Relaxed structures from a DFT study of cyclo[C(CHCH)CHCHCHCH] adsorbed on Rh(211)

They can include metastable forms and reference structures, such as a clean host or a free molecule. Learned potentials proposed many of the starting structures, and made any amorphous part.

A slab (C7H6Rh72), relaxed in rev-vdW-DF2 with the first 36 atoms held:
85
Lattice="10.4379 0 0 -2.0876 10.227 0 0 0 25" pbc="T T F"
Rh 9.394 0.852 6
Rh 7.307 2.557 6
Rh 5.219 4.261 6
Rh 3.131 5.966 6
Rh 1.044 7.67 6
Rh -1.044 9.375 6
Rh 3.479 0 6.778
Rh 1.392 1.704 6.778
Rh -0.696 3.409 6.778
Rh 7.654 5.114 6.778
Rh 5.567 6.818 6.778
Rh 3.479 8.523 6.778
Rh 5.915 0.852 7.556
Rh 3.827 2.557 7.556
Rh 1.74 4.261 7.556
Rh -0.348 5.966 7.556
Rh 8.002 7.67 7.556
Rh 5.915 9.375 7.556
Rh 0 0 8.334
Rh 8.35 1.704 8.334
Rh 6.263 3.409 8.334
Rh 4.175 5.114 8.334
Rh 2.088 6.818 8.334
Rh 0 8.523 8.334
Rh 2.436 0.852 9.112
Rh 0.348 2.557 9.112
Rh 8.698 4.261 9.112
Rh 6.611 5.966 9.112
Rh 4.523 7.67 9.112
Rh 2.436 9.375 9.112
Rh 6.959 0 9.89
Rh 4.871 1.704 9.89
Rh 2.783 3.409 9.89
Rh 0.696 5.114 9.89
Rh -1.392 6.818 9.89
Rh 6.959 8.523 9.89
Rh 9.397 0.846 10.635
Rh 7.298 2.535 10.643
Rh -1.048 9.366 10.644
Rh 5.206 4.254 10.653
Rh 3.119 5.962 10.678
Rh 1.032 7.65 10.671
Rh 1.38 1.682 11.4
Rh 9.715 3.386 11.4
Rh 7.627 5.08 11.406
Rh 5.552 6.793 11.404
Rh 3.453 8.497 11.406
Rh 1.372 10.194 11.399
Rh 5.905 0.85 12.179
Rh 3.827 2.557 12.169
Rh 1.733 4.274 12.159
Rh -0.344 5.967 12.182
Rh 7.985 7.641 12.173
Rh 5.916 9.367 12.164
Rh 8.355 1.683 13.011
Rh 6.279 3.397 13.042
Rh -0.005 8.514 13.033
Rh 8.341 10.201 13.025
Rh 4.145 5.115 13.108
Rh 2.07 6.823 13.26
Rh 2.429 0.805 13.71
Rh 0.3 2.493 13.686
Rh 8.696 4.244 13.713
Rh 4.529 7.678 13.718
Rh 2.427 9.42 13.709
Rh 6.612 5.913 13.801
Rh 2.659 3.291 14.378
Rh 0.637 4.991 14.441
Rh 9.016 6.789 14.414
Rh 6.947 8.505 14.414
Rh 4.866 10.202 14.41
Rh 4.881 1.78 14.452
C 6.02 3.433 15.108
C 4.278 5.295 15.372
C 5.663 4.807 15.467
C 3.934 6.748 15.455
C 2.447 6.799 15.492
H 6.905 3.058 15.652
C 3.117 4.548 15.923
H 1.952 7.699 15.872
C 1.968 5.486 15.979
H 4.478 7.344 16.214
H 6.266 5.271 16.271
H 3.294 3.836 16.744
H 1.282 5.449 16.838

A slab (C7H6Rh72), relaxed in rev-vdW-DF2 with the first 36 atoms held:
85
Lattice="10.4379 0 0 -2.0876 10.227 0 0 0 25" pbc="T T F"
Rh 9.394 0.852 6
Rh 7.307 2.557 6
Rh 5.219 4.261 6
Rh 3.131 5.966 6
Rh 1.044 7.67 6
Rh -1.044 9.375 6
Rh 3.479 0 6.778
Rh 1.392 1.704 6.778
Rh -0.696 3.409 6.778
Rh 7.654 5.114 6.778
Rh 5.567 6.818 6.778
Rh 3.479 8.523 6.778
Rh 5.915 0.852 7.556
Rh 3.827 2.557 7.556
Rh 1.74 4.261 7.556
Rh -0.348 5.966 7.556
Rh 8.002 7.67 7.556
Rh 5.915 9.375 7.556
Rh 0 0 8.334
Rh 8.35 1.704 8.334
Rh 6.263 3.409 8.334
Rh 4.175 5.114 8.334
Rh 2.088 6.818 8.334
Rh 0 8.523 8.334
Rh 2.436 0.852 9.112
Rh 0.348 2.557 9.112
Rh 8.698 4.261 9.112
Rh 6.611 5.966 9.112
Rh 4.523 7.67 9.112
Rh 2.436 9.375 9.112
Rh 6.959 0 9.89
Rh 4.871 1.704 9.89
Rh 2.783 3.409 9.89
Rh 0.696 5.114 9.89
Rh -1.392 6.818 9.89
Rh 6.959 8.523 9.89
Rh 7.299 2.545 10.643
Rh 5.207 4.255 10.64
Rh 9.384 0.833 10.651
Rh 3.112 5.953 10.662
Rh 1.039 7.659 10.664
Rh -1.048 9.353 10.655
Rh 1.37 1.681 11.392
Rh 9.711 3.383 11.412
Rh 7.646 5.089 11.412
Rh 5.554 6.801 11.4
Rh 3.468 8.507 11.398
Rh 1.386 10.211 11.393
Rh 5.919 0.853 12.187
Rh 3.818 2.564 12.171
Rh 1.718 4.275 12.194
Rh -0.353 5.955 12.204
Rh 8.031 7.655 12.208
Rh 5.917 9.374 12.194
Rh 6.214 3.423 12.969
Rh 4.158 5.118 13.027
Rh 2.09 6.83 13.048
Rh 0.003 8.505 13.048
Rh -2.059 10.202 13.021
Rh 8.386 1.687 13.079
Rh 2.449 0.821 13.69
Rh 0.398 2.511 13.675
Rh 6.547 5.988 13.676
Rh 4.506 7.691 13.711
Rh 2.445 9.368 13.712
Rh 8.632 4.204 13.781
Rh 4.817 1.667 14.416
Rh 2.785 3.346 14.407
Rh 6.912 8.488 14.421
Rh 6.981 0.094 14.489
Rh 0.667 5.025 14.485
Rh 8.953 6.733 14.521
C 8.225 1.679 15.143
C 7.871 3.06 15.513
H 9.127 1.279 15.643
H 6.798 3.288 15.603
C 8.759 4.112 15.945
C -0.221 4.064 16.219
C 8.331 5.506 16.251
H 0.293 3.139 16.486
H 7.301 5.749 16.521
C 0.21 5.38 16.6
C -0.952 6.269 16.617
H 1.142 5.609 17.117
H -0.965 7.218 17.153

A slab (C7H6Rh72), relaxed in rev-vdW-DF2 with the first 36 atoms held:
85
Lattice="10.4379 0 0 -2.0876 10.227 0 0 0 25" pbc="T T F"
Rh 9.394 0.852 6
Rh 7.307 2.557 6
Rh 5.219 4.261 6
Rh 3.131 5.966 6
Rh 1.044 7.67 6
Rh -1.044 9.375 6
Rh 3.479 0 6.778
Rh 1.392 1.704 6.778
Rh -0.696 3.409 6.778
Rh 7.654 5.114 6.778
Rh 5.567 6.818 6.778
Rh 3.479 8.523 6.778
Rh 5.915 0.852 7.556
Rh 3.827 2.557 7.556
Rh 1.74 4.261 7.556
Rh -0.348 5.966 7.556
Rh 8.002 7.67 7.556
Rh 5.915 9.375 7.556
Rh 0 0 8.334
Rh 8.35 1.704 8.334
Rh 6.263 3.409 8.334
Rh 4.175 5.114 8.334
Rh 2.088 6.818 8.334
Rh 0 8.523 8.334
Rh 2.436 0.852 9.112
Rh 0.348 2.557 9.112
Rh 8.698 4.261 9.112
Rh 6.611 5.966 9.112
Rh 4.523 7.67 9.112
Rh 2.436 9.375 9.112
Rh 6.959 0 9.89
Rh 4.871 1.704 9.89
Rh 2.783 3.409 9.89
Rh 0.696 5.114 9.89
Rh -1.392 6.818 9.89
Rh 6.959 8.523 9.89
Rh 9.384 0.836 10.652
Rh 7.299 2.54 10.661
Rh 5.22 4.245 10.665
Rh 3.123 5.95 10.65
Rh 1.039 7.659 10.654
Rh -1.047 9.367 10.652
Rh 1.371 1.686 11.392
Rh 9.697 3.381 11.43
Rh 7.632 5.083 11.422
Rh 5.554 6.791 11.405
Rh 3.466 8.497 11.401
Rh 1.379 10.208 11.393
Rh 5.909 0.853 12.171
Rh 3.835 2.559 12.177
Rh 1.728 4.265 12.17
Rh -0.357 5.977 12.182
Rh 8.009 7.665 12.179
Rh 5.916 9.366 12.18
Rh 0.005 -0.001 13.021
Rh 4.18 5.093 13.015
Rh 2.091 6.825 13.025
Rh -0.009 8.519 13.033
Rh 6.282 3.385 13.145
Rh 8.375 1.713 13.175
Rh 2.434 0.831 13.689
Rh 0.391 2.536 13.692
Rh 6.584 5.995 13.744
Rh 4.503 7.63 13.694
Rh 2.41 9.342 13.698
Rh 8.768 4.306 13.804
Rh 2.754 3.363 14.407
Rh 0.773 5.099 14.416
Rh 6.903 8.529 14.412
Rh 4.802 10.188 14.417
Rh 4.755 1.617 14.464
Rh 9.04 6.837 14.514
C 7.65 1.698 15.097
C 6.784 2.889 15.208
C 7.437 4.145 15.61
H 5.788 2.764 15.759
C 6.746 5.442 15.78
H 8.424 1.557 15.873
C 8.826 4.305 15.981
H 5.714 5.471 16.148
H 9.468 3.494 16.329
C 7.763 6.385 16.287
C 9.024 5.706 16.394
H 7.502 7.278 16.859
H -0.6 6.018 17.05

A slab (C7H6Rh72), relaxed in rev-vdW-DF2 with the first 36 atoms held:
85
Lattice="10.4379 0 0 -2.0876 10.227 0 0 0 25" pbc="T T F"
Rh 9.394 0.852 6
Rh 7.307 2.557 6
Rh 5.219 4.261 6
Rh 3.131 5.966 6
Rh 1.044 7.67 6
Rh -1.044 9.375 6
Rh 3.479 0 6.778
Rh 1.392 1.704 6.778
Rh -0.696 3.409 6.778
Rh 7.654 5.114 6.778
Rh 5.567 6.818 6.778
Rh 3.479 8.523 6.778
Rh 5.915 0.852 7.556
Rh 3.827 2.557 7.556
Rh 1.74 4.261 7.556
Rh -0.348 5.966 7.556
Rh 8.002 7.67 7.556
Rh 5.915 9.375 7.556
Rh 0 0 8.334
Rh 8.35 1.704 8.334
Rh 6.263 3.409 8.334
Rh 4.175 5.114 8.334
Rh 2.088 6.818 8.334
Rh 0 8.523 8.334
Rh 2.436 0.852 9.112
Rh 0.348 2.557 9.112
Rh 8.698 4.261 9.112
Rh 6.611 5.966 9.112
Rh 4.523 7.67 9.112
Rh 2.436 9.375 9.112
Rh 6.959 0 9.89
Rh 4.871 1.704 9.89
Rh 2.783 3.409 9.89
Rh 0.696 5.114 9.89
Rh -1.392 6.818 9.89
Rh 6.959 8.523 9.89
Rh 9.387 0.842 10.664
Rh 7.302 2.548 10.659
Rh 5.212 4.253 10.656
Rh 3.12 5.952 10.665
Rh 1.034 7.664 10.658
Rh -1.049 9.365 10.659
Rh 1.383 1.675 11.416
Rh 9.742 3.394 11.388
Rh 7.645 5.1 11.387
Rh 5.54 6.812 11.402
Rh 3.449 8.508 11.415
Rh 1.375 10.199 11.451
Rh 5.91 0.853 12.186
Rh 3.821 2.554 12.17
Rh 1.762 4.243 12.206
Rh -0.339 5.958 12.178
Rh 7.997 7.673 12.175
Rh 5.905 9.385 12.184
Rh 10.426 0.001 13.039
Rh 8.334 1.709 13.04
Rh 6.266 3.42 13.027
Rh 4.185 5.1 13.04
Rh 2.083 6.792 13.025
Rh -0.014 8.51 13.034
Rh 0.303 2.564 13.681
Rh 8.678 4.256 13.694
Rh 6.61 5.957 13.692
Rh 4.546 7.629 13.7
Rh 2.394 0.846 13.775
Rh 2.402 9.317 13.809
Rh 4.875 1.734 14.407
Rh 0.634 5.086 14.416
Rh 9.015 6.777 14.416
Rh 6.971 8.474 14.422
Rh 2.721 3.373 14.5
Rh 4.866 10.165 14.465
C 3.6 9.091 15.623
C 2.378 0.841 15.93
H 3.946 8.102 15.987
C 2.261 9.426 15.986
C 3.815 0.551 16.099
H 1.621 0.083 16.157
C 2.192 2.258 16.304
H 1.613 8.63 16.382
C 4.488 1.77 16.492
C 3.477 2.819 16.592
H 1.245 2.648 16.677
H 5.457 1.805 16.992
H 3.653 3.766 17.102

A slab (C7H6Rh72), relaxed in rev-vdW-DF2 with the first 36 atoms held:
85
Lattice="10.4379 0 0 -2.0876 10.227 0 0 0 25" pbc="T T F"
Rh 9.394 0.852 6
Rh 7.307 2.557 6
Rh 5.219 4.261 6
Rh 3.131 5.966 6
Rh 1.044 7.67 6
Rh -1.044 9.375 6
Rh 3.479 0 6.778
Rh 1.392 1.704 6.778
Rh -0.696 3.409 6.778
Rh 7.654 5.114 6.778
Rh 5.567 6.818 6.778
Rh 3.479 8.523 6.778
Rh 5.915 0.852 7.556
Rh 3.827 2.557 7.556
Rh 1.74 4.261 7.556
Rh -0.348 5.966 7.556
Rh 8.002 7.67 7.556
Rh 5.915 9.375 7.556
Rh 0 0 8.334
Rh 8.35 1.704 8.334
Rh 6.263 3.409 8.334
Rh 4.175 5.114 8.334
Rh 2.088 6.818 8.334
Rh 0 8.523 8.334
Rh 2.436 0.852 9.112
Rh 0.348 2.557 9.112
Rh 8.698 4.261 9.112
Rh 6.611 5.966 9.112
Rh 4.523 7.67 9.112
Rh 2.436 9.375 9.112
Rh 6.959 0 9.89
Rh 4.871 1.704 9.89
Rh 2.783 3.409 9.89
Rh 0.696 5.114 9.89
Rh -1.392 6.818 9.89
Rh 6.959 8.523 9.89
Rh 3.127 5.959 10.642
Rh 1.044 7.667 10.634
Rh 9.385 0.842 10.672
Rh 7.297 2.549 10.679
Rh 5.209 4.243 10.667
Rh -1.056 9.359 10.657
Rh 1.372 1.678 11.392
Rh 9.73 3.379 11.406
Rh 7.627 5.085 11.396
Rh 5.546 6.789 11.388
Rh 3.463 8.499 11.397
Rh 1.363 10.21 11.406
Rh 5.916 0.86 12.162
Rh 3.836 2.555 12.181
Rh 1.722 4.237 12.177
Rh -0.349 5.959 12.161
Rh 7.996 7.671 12.176
Rh 5.914 9.375 12.175
Rh 4.165 5.108 13.021
Rh 2.08 6.798 13.026
Rh 0.001 8.501 13.011
Rh 8.327 1.714 13.149
Rh 8.321 10.199 13.103
Rh 6.242 3.42 13.25
Rh 2.443 0.828 13.718
Rh 8.695 4.29 13.709
Rh 6.587 5.991 13.687
Rh 4.499 7.621 13.697
Rh 2.389 9.321 13.687
Rh 0.38 2.556 13.826
Rh 4.824 1.584 14.444
Rh 2.789 3.407 14.414
Rh 0.687 5.116 14.417
Rh 9.033 6.809 14.41
Rh 6.902 8.446 14.434
Rh 4.773 10.114 14.393
C 0.221 0.684 14.971
C 8.474 2.002 15.356
C 6.556 3.395 15.495
C 8.04 3.43 15.456
H 1.068 0.272 15.559
C 9.902 1.714 15.601
C 7.359 1.177 15.912
H 6.006 4.263 15.873
C 6.163 2.056 15.985
H 8.546 4.051 16.221
H -0.123 2.146 16.53
H 7.581 0.48 16.736
H 5.486 1.974 16.849
